Relaxed structures: R-3c LaAlO3(11-20) on Pbcn MgTe2O5(001)

2 cells of LaAlO3(11-20) on 1 of MgTe2O5(001), with [2-201] along [100]; the film is strained by −0.9% and −4.5% in the plane and +1.9% along its normal. The learned potential PET-MAD placed the film on the substrate, for up to three pairs of terminations. DFT then relaxed up to 6 Å on each side of the interface, with the rest of the substrate held and the rest of the film rigid, and the same atoms of each slab alone.

The interface (28 Al, 28 La, 14 Mg, 154 O and 28 Te atoms), relaxed in r2SCAN+rVV10:
252
Lattice="7.2171 0 0 0 10.5865 0 0 0 53.76" pbc="T T F"
Te 6.075 3.821 6.637
Te 4.749 9.116 6.635
O 4.499 4.698 6.979
O 6.326 9.992 6.976
O 5.9 2.233 7.629
O 4.917 7.529 7.627
O 0.078 4.672 7.854
O 3.526 9.963 7.854
Mg 0.074 0.663 8.174
Mg 3.531 5.957 8.174
O 1.459 2.101 8.384
O 2.141 7.391 8.389
O 2.524 4.588 9.219
O 1.083 9.883 9.221
Te 0.975 3.573 9.399
Te 2.631 8.864 9.402
Te 4.531 1.651 9.492
Te 6.293 6.943 9.492
O 6.136 0.743 9.828
O 4.688 6.036 9.83
O 4.928 3.147 10.562
O 5.9 8.439 10.565
O 0.022 5.948 10.95
O 3.588 0.653 10.952
Mg 3.588 4.689 10.982
Mg 0.018 9.984 10.982
O 2.184 3.142 11.373
O 1.425 8.435 11.373
O 1.075 0.698 12.156
O 2.534 5.991 12.156
Te 2.648 1.641 12.417
Te 0.96 6.934 12.417
Te 6.257 3.653 12.486
Te 4.569 8.946 12.486
O 4.683 4.596 12.747
O 6.142 9.889 12.747
O 5.841 2.166 13.541
O 4.985 7.459 13.541
Mg 0 0.598 13.937
O 0 4.642 13.937
Mg 3.609 5.891 13.937
O 3.609 9.936 13.937
O 1.376 2.166 14.332
O 2.232 7.459 14.332
O 2.534 4.596 15.126
O 1.075 9.889 15.126
Te 0.96 3.653 15.387
Te 2.648 8.946 15.387
Te 4.569 1.641 15.456
Te 6.257 6.934 15.456
O 6.142 0.698 15.717
O 4.683 5.991 15.717
O 4.985 3.128 16.511
O 5.841 8.421 16.511
O 3.609 0.651 16.906
Mg 3.609 4.695 16.906
O 0 5.944 16.906
Mg 0 9.989 16.906
O 2.232 3.128 17.301
O 1.376 8.421 17.301
O 1.075 0.698 18.096
O 2.534 5.991 18.096
Te 2.648 1.641 18.357
Te 6.257 3.653 18.426
Te 0.96 6.934 18.357
Te 4.569 8.946 18.426
O 4.683 4.596 18.686
O 6.142 9.889 18.686
O 5.841 2.166 19.481
O 4.985 7.459 19.481
Mg 0 0.598 19.876
O 0 4.642 19.876
Mg 3.609 5.891 19.876
O 3.609 9.936 19.876
O 1.376 2.166 20.271
O 2.232 7.459 20.271
O 2.534 4.596 21.066
O 1.075 9.889 21.066
Te 0.96 3.653 21.326
Te 2.648 8.946 21.326
Te 4.569 1.641 21.395
Te 6.257 6.934 21.395
O 6.167 0.732 21.674
O 4.659 6.024 21.673
O 4.962 3.155 22.441
O 5.862 8.448 22.442
O 3.653 0.664 22.862
Mg 3.559 4.725 22.861
O 7.173 5.957 22.862
Mg 0.049 10.018 22.862
O 2.247 3.119 23.218
O 1.361 8.411 23.218
O 1.174 0.69 24.084
O 2.434 5.983 24.082
Te 2.739 1.682 24.323
Te 6.174 3.599 24.335
Te 0.868 6.974 24.323
Te 4.651 8.892 24.338
O 4.61 4.569 24.655
O 6.216 9.862 24.657
O 5.846 2.154 25.438
O 4.979 7.446 25.439
Mg 0.017 0.715 25.747
O 7.188 4.775 25.727
Mg 3.59 6.006 25.744
O 3.64 10.067 25.733
O 1.388 2.362 26.102
O 2.222 7.655 26.103
Te 0.949 3.865 27.084
O 2.54 4.854 27.146
Te 2.657 9.158 27.086
O 1.067 10.148 27.145
O 7.192 1.764 28.625
O 3.62 7.057 28.643
O 3.547 1.66 28.696
O 0.046 6.95 28.681
O 5.381 3.537 29.409
O 5.432 8.832 29.408
La 1.74 0.671 29.64
La 5.39 0.664 29.592
La 1.849 5.965 29.641
La 5.422 5.956 29.594
Al 3.637 3.13 29.803
Al 7.131 3.158 29.836
O 1.792 3.361 29.788
Al 7.172 8.416 29.797
Al 3.679 8.457 29.841
O 1.796 8.655 29.786
O 3.678 4.637 31.011
O 7.124 4.624 31.025
O 3.684 9.937 31.001
O 7.132 9.912 31.035
O 3.777 2.047 31.244
O 7.025 2.011 31.203
O 3.777 7.326 31.227
O 7.025 7.32 31.221
O 1.794 0.698 32.265
O 1.797 5.991 32.265
Al 3.598 0.65 32.458
Al 7.207 0.652 32.463
La 1.798 3.308 32.457
La 5.4 3.331 32.543
Al 3.601 5.94 32.462
Al 7.209 5.949 32.46
La 1.789 8.602 32.457
La 5.415 8.625 32.543
O 5.403 0.579 32.679
O 5.404 5.872 32.679
O 0.13 4.625 33.833
O 3.46 4.59 33.798
O 0.128 9.918 33.836
O 3.458 9.884 33.794
O 3.499 1.941 33.895
O 0.093 1.977 33.851
O 3.501 7.234 33.891
O 0.095 7.27 33.856
O 5.404 3.308 35.045
O 5.404 8.601 35.045
La 1.794 0.662 35.232
La 5.403 0.662 35.191
Al 3.6 3.31 35.212
Al 7.209 3.31 35.212
La 1.794 5.956 35.232
La 5.403 5.955 35.191
Al 3.6 8.603 35.212
Al 7.209 8.603 35.212
O 1.796 3.312 35.377
O 1.796 8.606 35.377
O 7.108 1.957 36.541
O 3.706 4.664 36.539
O 7.108 7.25 36.541
O 3.706 9.957 36.539
O 3.703 2.017 36.608
O 7.104 4.603 36.608
O 3.703 7.31 36.608
O 7.104 9.896 36.608
O 1.796 0.662 37.77
O 1.796 5.955 37.77
Al 3.6 0.663 37.937
Al 7.209 0.663 37.937
La 1.794 3.308 37.916
Al 3.6 5.956 37.937
Al 7.209 5.956 37.937
La 1.794 8.602 37.916
La 5.403 3.309 37.957
La 5.403 8.602 37.957
O 5.404 0.666 38.102
O 5.404 5.959 38.102
O 0.097 2.017 39.264
O 3.495 1.956 39.333
O 3.5 4.604 39.266
O 0.095 4.663 39.333
O 3.495 7.249 39.333
O 0.097 7.31 39.264
O 3.5 9.897 39.266
O 0.095 9.957 39.333
O 5.404 3.308 40.495
O 5.404 8.601 40.495
La 5.403 0.662 40.641
La 5.403 5.955 40.641
La 1.794 0.662 40.682
Al 3.6 3.31 40.661
Al 7.209 3.31 40.661
La 1.794 5.956 40.682
Al 3.6 8.603 40.661
Al 7.209 8.603 40.661
O 1.796 3.312 40.826
O 1.796 8.606 40.826
O 7.119 1.943 41.969
O 3.695 1.981 42.008
O 3.708 4.634 42.018
O 7.119 7.236 41.969
O 3.695 7.274 42.008
O 3.708 9.927 42.018
O 7.099 4.597 42.057
O 7.099 9.891 42.057
O 1.796 0.621 43.239
O 1.796 5.915 43.239
La 1.797 3.329 43.328
La 1.797 8.623 43.328
Al 3.603 0.657 43.389
Al 7.207 0.651 43.391
La 5.399 3.32 43.392
Al 7.207 5.944 43.391
Al 3.603 5.95 43.389
La 5.399 8.613 43.392
O 5.405 0.672 43.535
O 5.405 5.965 43.535
O 3.501 2.035 44.645
O 0.087 2.056 44.624
O 0.087 7.349 44.624
O 3.501 7.328 44.645
O 0.059 4.628 44.832
O 3.538 4.61 44.805
O 0.059 9.921 44.832
O 3.538 9.903 44.805
La 5.403 0.681 46.126
Al 0.022 3.139 46.079
Al 3.572 3.131 46.086
La 5.403 5.975 46.126
Al 0.022 8.432 46.079
Al 3.572 8.425 46.086
La 1.798 0.668 46.203
O 5.402 3.475 46.24
La 1.798 5.961 46.203
O 5.402 8.769 46.24
O 1.799 3.519 46.448
O 1.799 8.812 46.448
O 3.622 1.642 47.176
O 7.188 1.646 47.161
O 3.622 6.935 47.176
O 7.188 6.94 47.161

The strained slab of R-3c LaAlO3(11-20) alone (28 Al, 28 La and 84 O atoms), relaxed in r2SCAN+rVV10:
140
Lattice="7.2171 0 0 0 10.5865 0 0 0 32" pbc="T T F"
O 0.021 1.668 6.75
O 0.021 6.961 6.75
O 3.568 1.671 6.765
O 3.568 6.964 6.765
O 5.405 3.525 7.474
O 5.405 8.819 7.474
La 5.405 0.674 7.674
O 1.792 3.486 7.718
La 5.405 5.967 7.674
O 1.791 8.779 7.718
La 1.792 0.682 7.778
Al 3.631 3.147 7.85
Al 7.175 3.14 7.843
La 1.792 5.975 7.778
Al 3.631 8.44 7.85
Al 7.175 8.433 7.843
O 3.68 4.64 9.083
O 7.125 4.623 9.107
O 3.68 9.933 9.083
O 7.125 9.916 9.107
O 7.093 2.047 9.281
O 3.706 2.066 9.302
O 7.093 7.34 9.281
O 3.706 7.359 9.302
O 1.793 0.676 10.366
O 1.793 5.969 10.366
Al 3.596 0.663 10.533
Al 7.207 0.67 10.534
La 1.791 3.331 10.53
Al 3.596 5.957 10.533
Al 7.207 5.963 10.534
La 1.791 8.624 10.53
La 5.405 3.345 10.585
La 5.405 8.638 10.585
O 5.401 0.631 10.709
O 5.401 5.925 10.709
O 0.095 1.989 11.921
O 0.104 4.64 11.905
O 3.48 4.605 11.866
O 0.095 7.282 11.921
O 0.104 9.934 11.905
O 3.48 9.898 11.866
O 3.494 1.952 11.96
O 3.494 7.246 11.96
O 5.402 3.32 13.108
O 5.402 8.613 13.108
La 1.792 0.674 13.295
La 5.401 0.673 13.254
Al 3.598 3.321 13.274
Al 7.207 3.321 13.274
La 1.792 5.967 13.295
La 5.401 5.967 13.254
Al 3.598 8.614 13.274
Al 7.207 8.614 13.274
O 1.793 3.324 13.439
O 1.793 8.617 13.439
O 7.106 1.969 14.603
O 3.703 4.675 14.601
O 7.106 7.262 14.603
O 3.703 9.968 14.601
O 3.701 2.028 14.671
O 7.101 4.614 14.67
O 3.701 7.322 14.671
O 7.101 9.908 14.67
O 1.794 0.673 15.832
O 1.794 5.966 15.832
Al 3.598 0.675 15.999
Al 7.207 0.674 15.999
La 1.792 3.32 15.979
La 5.4 3.321 16.02
Al 3.598 5.968 15.999
Al 7.207 5.968 15.999
La 1.792 8.613 15.979
La 5.4 8.614 16.02
O 5.402 0.677 16.164
O 5.402 5.97 16.164
O 0.095 2.029 17.326
O 3.497 4.615 17.328
O 0.095 7.322 17.326
O 3.497 9.909 17.328
O 3.493 1.968 17.395
O 0.092 4.675 17.395
O 3.493 7.261 17.395
O 0.092 9.968 17.395
O 5.402 3.32 18.557
O 5.402 8.613 18.557
La 1.792 0.674 18.744
La 5.401 0.673 18.703
Al 3.598 3.321 18.724
Al 7.207 3.321 18.724
La 1.792 5.967 18.744
La 5.401 5.967 18.703
Al 3.598 8.614 18.724
Al 7.207 8.614 18.724
O 1.793 3.324 18.889
O 1.793 8.617 18.889
O 7.117 1.954 20.031
O 7.117 7.248 20.031
O 3.693 1.992 20.07
O 3.705 4.645 20.08
O 7.097 4.609 20.119
O 3.693 7.286 20.07
O 3.705 9.939 20.08
O 7.097 9.902 20.119
O 1.794 0.633 21.302
O 1.794 5.926 21.302
La 1.795 3.341 21.39
La 1.795 8.634 21.39
Al 3.6 0.669 21.451
Al 7.205 0.663 21.453
La 5.396 3.332 21.455
Al 3.6 5.962 21.451
Al 7.205 5.956 21.453
La 5.396 8.625 21.455
O 5.403 0.683 21.597
O 5.403 5.976 21.597
O 3.499 2.046 22.707
O 0.085 2.067 22.686
O 3.499 7.34 22.707
O 0.085 7.361 22.686
O 0.057 4.639 22.894
O 3.536 4.622 22.867
O 0.057 9.932 22.894
O 3.536 9.915 22.867
Al 3.569 3.143 24.148
Al 0.02 3.15 24.141
Al 0.02 8.444 24.141
Al 3.569 8.436 24.148
La 5.401 0.693 24.189
La 5.401 5.986 24.189
La 1.795 0.68 24.265
O 5.4 3.487 24.302
La 1.795 5.973 24.265
O 5.4 8.78 24.302
O 1.796 3.53 24.51
O 1.796 8.823 24.51
O 3.62 1.654 25.238
O 7.185 1.658 25.223
O 3.62 6.947 25.238
O 7.185 6.951 25.223

The interface (28 Al, 28 La, 14 Mg, 154 O and 28 Te atoms), relaxed in r2SCAN+rVV10:
252
Lattice="7.2171 0 0 0 10.5865 0 0 0 56" pbc="T T F"
Te 6.075 3.821 7.534
Te 4.749 9.116 7.532
O 4.499 4.698 7.876
O 6.326 9.992 7.873
O 5.9 2.233 8.526
O 4.917 7.529 8.524
O 0.078 4.672 8.751
O 3.526 9.963 8.751
Mg 0.074 0.663 9.071
Mg 3.531 5.957 9.071
O 1.459 2.101 9.281
O 2.141 7.391 9.286
O 2.524 4.588 10.116
O 1.083 9.883 10.118
Te 0.975 3.573 10.296
Te 2.631 8.864 10.299
Te 4.531 1.651 10.389
Te 6.293 6.943 10.389
O 6.136 0.743 10.725
O 4.688 6.036 10.727
O 4.928 3.147 11.46
O 5.9 8.439 11.462
O 3.588 0.653 11.849
O 0.022 5.948 11.847
Mg 3.588 4.689 11.879
Mg 0.018 9.984 11.879
O 2.184 3.142 12.27
O 1.425 8.435 12.271
O 1.075 0.698 13.053
O 2.534 5.991 13.053
Te 2.648 1.641 13.314
Te 0.96 6.934 13.314
Te 6.257 3.653 13.383
Te 4.569 8.946 13.383
O 4.683 4.596 13.644
O 6.142 9.889 13.644
O 5.841 2.166 14.438
O 4.985 7.459 14.438
Mg 0 0.598 14.834
O 0 4.642 14.834
Mg 3.609 5.891 14.834
O 3.609 9.936 14.834
O 1.376 2.166 15.229
O 2.232 7.459 15.229
O 2.534 4.596 16.023
O 1.075 9.889 16.023
Te 0.96 3.653 16.284
Te 2.648 8.946 16.284
Te 4.569 1.641 16.353
Te 6.257 6.934 16.353
O 6.142 0.698 16.614
O 4.683 5.991 16.614
O 4.985 3.128 17.408
O 5.841 8.421 17.408
O 3.609 0.651 17.803
Mg 3.609 4.695 17.803
O 0 5.944 17.803
Mg 0 9.989 17.803
O 2.232 3.128 18.198
O 1.376 8.421 18.198
O 1.075 0.698 18.993
O 2.534 5.991 18.993
Te 2.648 1.641 19.254
Te 6.257 3.653 19.323
Te 0.96 6.934 19.254
Te 4.569 8.946 19.323
O 4.683 4.596 19.583
O 6.142 9.889 19.583
O 5.841 2.166 20.378
O 4.985 7.459 20.378
Mg 0 0.598 20.773
O 0 4.642 20.773
Mg 3.609 5.891 20.773
O 3.609 9.936 20.773
O 1.376 2.166 21.168
O 2.232 7.459 21.168
O 2.534 4.596 21.963
O 1.075 9.889 21.963
Te 0.96 3.653 22.223
Te 2.648 8.946 22.223
Te 4.569 1.641 22.292
Te 6.257 6.934 22.292
O 6.159 0.725 22.573
O 4.667 6.014 22.573
O 4.945 3.142 23.346
O 5.876 8.436 23.336
O 3.605 0.656 23.751
Mg 3.589 4.722 23.765
O 0.002 5.951 23.755
Mg 0.01 10.006 23.761
O 2.244 3.147 24.148
O 1.364 8.439 24.145
O 1.072 0.762 24.958
O 2.53 6.055 24.972
Te 2.694 1.657 25.209
Te 6.241 3.585 25.247
Te 0.907 6.956 25.215
Te 4.572 8.871 25.268
O 6.088 9.931 25.544
O 4.729 4.639 25.552
O 0.289 4.739 26.401
O 3.34 10.014 26.434
O 5.889 2.257 26.499
O 4.936 7.537 26.507
Mg 7.17 0.688 26.648
Mg 3.645 5.986 26.666
O 1.403 2.268 27.188
O 2.195 7.538 27.208
Te 1.031 3.896 27.988
Te 2.531 9.181 28.003
O 0.877 10.045 28.027
O 2.728 4.724 28.096
O 1.71 2.941 29.989
O 5.51 5.062 29.98
O 1.766 8.258 30.008
O 5.404 10.329 30.028
La 3.605 4.078 30.632
O 3.59 1.394 30.87
O 3.635 6.703 30.856
La 7.208 9.358 30.915
Al 5.367 1.195 31.145
O 7.19 1.386 31.096
La 7.182 4.037 31.149
Al 5.407 6.479 31.136
O 0.011 6.675 31.103
La 3.636 9.332 31.092
Al 1.815 1.569 31.158
Al 1.837 6.855 31.153
O 5.304 2.807 32.217
O 1.919 5.261 32.193
O 5.369 8.077 32.246
O 1.856 10.581 32.236
O 5.314 0.192 32.646
O 1.862 2.601 32.631
O 5.328 5.47 32.627
O 1.891 7.882 32.636
O 7.212 4.053 33.65
O 7.215 9.341 33.652
La 3.6 1.422 33.84
La 7.212 1.379 33.799
Al 1.807 4.033 33.788
Al 5.397 4.046 33.791
La 3.611 6.664 33.843
La 7.207 6.706 33.793
Al 1.789 9.321 33.801
Al 5.423 9.344 33.808
O 3.605 9.329 33.916
O 3.602 4.036 33.997
O 1.714 0.138 35.086
O 5.512 2.647 35.08
O 1.701 5.441 35.074
O 5.5 7.947 35.09
O 1.685 2.792 35.259
O 5.514 5.295 35.257
O 1.697 8.09 35.262
O 5.506 10.58 35.265
O 3.604 1.398 36.371
O 3.604 6.691 36.371
Al 1.8 1.396 36.538
Al 5.408 1.396 36.538
La 3.602 4.044 36.517
Al 1.8 6.69 36.538
Al 5.408 6.689 36.538
La 3.602 9.337 36.517
La 7.21 4.043 36.558
La 7.21 9.337 36.558
O 7.212 1.394 36.702
O 7.212 6.687 36.702
O 1.905 0.042 37.865
O 5.303 0.103 37.934
O 1.903 2.689 37.934
O 5.308 2.749 37.867
O 1.905 5.335 37.865
O 5.303 5.396 37.934
O 1.903 7.982 37.934
O 5.308 8.042 37.867
O 7.212 4.044 39.096
O 7.212 9.338 39.096
La 7.211 1.397 39.242
La 7.211 6.691 39.242
La 3.602 1.397 39.283
Al 1.8 4.043 39.263
Al 5.408 4.043 39.262
La 3.602 6.69 39.283
Al 1.8 9.336 39.263
Al 5.408 9.336 39.262
O 3.604 4.04 39.427
O 3.604 9.334 39.427
O 1.699 0.102 40.592
O 5.514 2.689 40.59
O 1.699 5.395 40.592
O 5.514 7.982 40.59
O 5.511 0.042 40.659
O 1.695 2.75 40.659
O 5.511 5.336 40.659
O 1.695 8.043 40.659
O 3.604 1.398 41.821
O 3.604 6.691 41.821
Al 1.8 1.396 41.987
Al 5.408 1.396 41.987
La 3.602 4.044 41.967
La 7.21 4.043 42.008
Al 1.8 6.69 41.987
Al 5.408 6.689 41.987
La 3.602 9.337 41.967
La 7.21 9.337 42.008
O 7.212 1.394 42.152
O 7.212 6.687 42.152
O 1.898 0 43.26
O 5.314 2.792 43.261
O 1.898 5.294 43.26
O 5.314 8.085 43.261
O 5.317 0.137 43.419
O 1.889 2.656 43.42
O 5.317 5.431 43.419
O 1.889 7.949 43.42
O 7.212 4.043 44.578
O 7.212 9.336 44.578
La 3.602 1.398 44.719
La 7.21 1.399 44.664
Al 1.803 4.043 44.713
Al 5.405 4.044 44.712
La 3.602 6.691 44.719
La 7.21 6.692 44.664
Al 1.803 9.336 44.713
Al 5.405 9.337 44.712
O 3.604 4.041 44.841
O 3.604 9.335 44.841
O 1.728 0.179 45.882
O 5.481 2.616 45.882
O 1.728 5.472 45.882
O 5.481 7.909 45.882
O 5.474 0.025 46.254
O 1.734 2.769 46.256
O 5.474 5.319 46.254
O 1.734 8.062 46.256
Al 1.779 1.175 47.386
Al 5.429 1.618 47.387
La 3.603 4.045 47.45
Al 1.779 6.468 47.386
Al 5.429 6.911 47.387
La 3.603 9.338 47.45
O 3.603 1.396 47.48
La 7.21 4.045 47.536
O 3.603 6.689 47.48
La 7.21 9.338 47.536
O 7.213 1.397 47.672
O 7.213 6.69 47.672
O 5.374 3.084 48.503
O 1.83 4.999 48.501
O 5.374 8.378 48.503
O 1.83 10.292 48.501

The strained slab of R-3c LaAlO3(11-20) alone (28 Al, 28 La and 84 O atoms), relaxed in r2SCAN+rVV10:
140
Lattice="7.2171 0 0 0 10.5865 0 0 0 32" pbc="T T F"
O 1.761 3.078 6.748
O 5.437 5.02 6.748
O 1.761 8.371 6.748
O 5.437 10.313 6.748
O 3.599 1.403 7.595
O 3.599 6.696 7.595
La 3.599 4.048 7.699
La 3.599 9.342 7.699
O 7.208 1.401 7.785
La 7.208 4.048 7.785
O 7.208 6.695 7.785
La 7.208 9.342 7.785
Al 5.383 1.18 7.863
Al 1.815 1.624 7.863
Al 5.383 6.473 7.863
Al 1.815 6.917 7.863
O 1.863 0.025 8.982
O 5.336 2.779 8.983
O 1.863 5.318 8.982
O 5.336 8.072 8.983
O 5.327 0.186 9.369
O 1.87 2.618 9.369
O 5.327 5.479 9.369
O 1.87 7.911 9.369
O 7.208 4.05 10.397
O 7.208 9.343 10.397
La 7.208 1.402 10.527
Al 1.79 4.044 10.54
Al 5.409 4.053 10.541
La 7.208 6.695 10.527
Al 1.79 9.338 10.54
Al 5.409 9.346 10.541
La 3.599 1.402 10.576
La 3.599 6.696 10.576
O 3.599 4.047 10.676
O 3.599 9.341 10.676
O 1.703 0.145 11.827
O 5.497 2.659 11.828
O 1.703 5.438 11.827
O 5.497 7.952 11.828
O 5.504 0.005 11.997
O 1.692 2.799 11.997
O 5.504 5.299 11.997
O 1.692 8.092 11.997
O 3.599 1.403 13.108
O 3.599 6.697 13.108
Al 1.795 1.402 13.275
Al 5.404 1.402 13.275
La 3.598 4.05 13.255
La 7.206 4.049 13.296
Al 1.795 6.695 13.275
Al 5.404 6.695 13.275
La 3.598 9.343 13.255
La 7.206 9.342 13.296
O 7.208 1.399 13.44
O 7.208 6.693 13.44
O 1.901 0.048 14.602
O 5.303 2.755 14.604
O 1.901 5.341 14.602
O 5.303 8.048 14.604
O 5.299 0.109 14.671
O 1.898 2.695 14.671
O 5.299 5.402 14.671
O 1.898 7.988 14.671
O 7.208 4.05 15.833
O 7.208 9.343 15.833
La 3.598 1.403 16.021
La 7.207 1.403 15.98
Al 1.795 4.049 16
Al 5.404 4.049 16
La 3.598 6.696 16.021
La 7.207 6.696 15.98
Al 1.795 9.342 16
Al 5.404 9.342 16
O 3.599 4.046 16.165
O 3.599 9.339 16.165
O 1.695 0.108 17.329
O 5.509 2.695 17.327
O 1.695 5.401 17.329
O 5.509 7.988 17.327
O 5.507 0.048 17.396
O 1.69 2.756 17.396
O 5.507 5.341 17.396
O 1.69 8.049 17.396
O 3.599 1.403 18.558
O 3.599 6.697 18.558
Al 1.795 1.402 18.725
Al 5.404 1.402 18.725
La 3.598 4.05 18.704
La 7.206 4.049 18.745
Al 1.795 6.695 18.725
Al 5.404 6.695 18.725
La 3.598 9.343 18.704
La 7.206 9.342 18.745
O 7.208 1.399 18.89
O 7.208 6.693 18.89
O 1.893 0.006 19.998
O 5.309 2.797 19.998
O 1.893 5.299 19.998
O 5.309 8.091 19.998
O 5.313 0.143 20.157
O 1.885 2.661 20.157
O 5.313 5.436 20.157
O 1.885 7.955 20.157
O 7.208 4.049 21.315
O 7.208 9.342 21.315
La 7.205 1.404 21.401
Al 5.4 4.05 21.45
La 7.205 6.698 21.401
Al 5.4 9.343 21.45
La 3.597 1.403 21.456
Al 1.799 4.049 21.451
La 3.597 6.697 21.456
Al 1.799 9.342 21.451
O 3.599 4.047 21.579
O 3.599 9.34 21.579
O 1.723 0.184 22.62
O 5.477 2.622 22.62
O 1.723 5.478 22.62
O 5.477 7.915 22.62
O 5.47 0.031 22.991
O 1.729 2.775 22.993
O 5.47 5.324 22.991
O 1.729 8.068 22.993
Al 1.774 1.181 24.123
Al 5.425 1.624 24.124
Al 1.774 6.474 24.123
Al 5.425 6.917 24.124
O 3.599 1.401 24.218
La 3.598 4.05 24.187
O 3.599 6.695 24.218
La 3.598 9.344 24.187
La 7.205 4.051 24.274
La 7.205 9.344 24.274
O 7.208 1.403 24.41
O 7.208 6.696 24.41
O 5.37 3.09 25.24
O 1.826 5.005 25.238
O 5.37 8.383 25.24
O 1.826 10.298 25.238
